Relaxed crystal structures

LaPdSb3 (Pbcm), relaxed in r2SCAN+rVV10:
{"group": "Pbcm", "cell": {"a": 13.057, "b": 6.369, "c": 12.522}, "sites": [["La", "4c", 0.1989, 0.25, 0], ["La", "4d", 0.1919, 0.7252, 0.25], ["Pd", "8e", 0.4004, 0.5501, 0.6341], ["Sb", "4c", 0.473, 0.25, 0], ["Sb", "4c", 0.732, 0.25, 0], ["Sb", "4d", 0.2782, 0.2345, 0.25], ["Sb", "4d", 0.4371, 0.578, 0.25], ["Sb", "8e", 0.0029, 0.5116, 0.6219]]}

TiPdSb (F-43m), relaxed in r2SCAN+rVV10:
{"group": "F-43m", "cell": {"a": 6.202}, "sites": [["Ti", "4a", 0, 0, 0], ["Sb", "4b", 0.5, 0.5, 0.5], ["Pd", "4c", 0.25, 0.25, 0.25]]}

MnPdSb6 (Pn-3), relaxed in r2SCAN+rVV10:
{"group": "Pn-3", "origin": 1, "cell": {"a": 9.417}, "sites": [["Mn", "4b", 0.25, 0.25, 0.25], ["Pd", "4c", 0.75, 0.75, 0.75], ["Sb", "24h", 0.0025, 0.3425, 0.1534]]}

Fe2PdSb6 (Pnnm), relaxed in r2SCAN+rVV10:
{"group": "Pnnm", "cell": {"a": 5.715, "b": 19.674, "c": 3.38}, "sites": [["Pd", "2a", 0, 0, 0], ["Fe", "4g", 0, 0.3323, 0], ["Sb", "4g", 0.1975, 0.1246, 0], ["Sb", "4g", 0.7998, 0.2154, 0], ["Sb", "4g", 0.1786, 0.4492, 0]]}

Co3PdSb4 (P63/mmc), relaxed in r2SCAN:
{"group": "P6_3/mmc", "cell": {"a": 7.871, "c": 5.279}, "sites": [["Pd", "2a", 0, 0, 0], ["Co", "6g", 0.5, 0, 0], ["Sb", "2d", "1/3", "2/3", 0.75], ["Sb", "6h", 0.176, 0.352, 0.25]]}

Fe3PdSb4 (P63/mmc), relaxed in PBEsol:
{"group": "P6_3/mmc", "cell": {"a": 7.96, "c": 5.129}, "sites": [["Pd", "2a", 0, 0, 0], ["Fe", "6g", 0.5, 0, 0], ["Sb", "2d", "1/3", "2/3", 0.75], ["Sb", "6h", 0.1749, 0.3498, 0.25]]}

FePdSb4 (P21212), relaxed in r2SCAN:
{"group": "P2_12_12", "cell": {"a": 5.637, "b": 6.56, "c": 7.199}, "sites": [["Fe", "2a", 0, 0, 0.1175], ["Pd", "2a", 0, 0, 0.6338], ["Sb", "4c", 0.1889, 0.3526, 0.1136], ["Sb", "4c", 0.2043, 0.3699, 0.6351]]}

Fe3Pd2Sb10 (P21212), relaxed in r2SCAN+rVV10:
{"group": "P2_12_12", "cell": {"a": 5.697, "b": 6.548, "c": 17.234}, "sites": [["Fe", "2a", 0, 0, 0.0465], ["Fe", "2a", 0, 0, 0.2494], ["Fe", "2a", 0, 0, 0.6571], ["Pd", "2a", 0, 0, 0.8532], ["Pd", "2a", 0, 0, 0.4429], ["Sb", "4c", 0.1857, 0.3527, 0.0448], ["Sb", "4c", 0.1865, 0.3532, 0.2497], ["Sb", "4c", 0.1855, 0.3517, 0.6589], ["Sb", "4c", 0.2041, 0.3708, 0.8519], ["Sb", "4c", 0.2045, 0.3708, 0.4456]]}
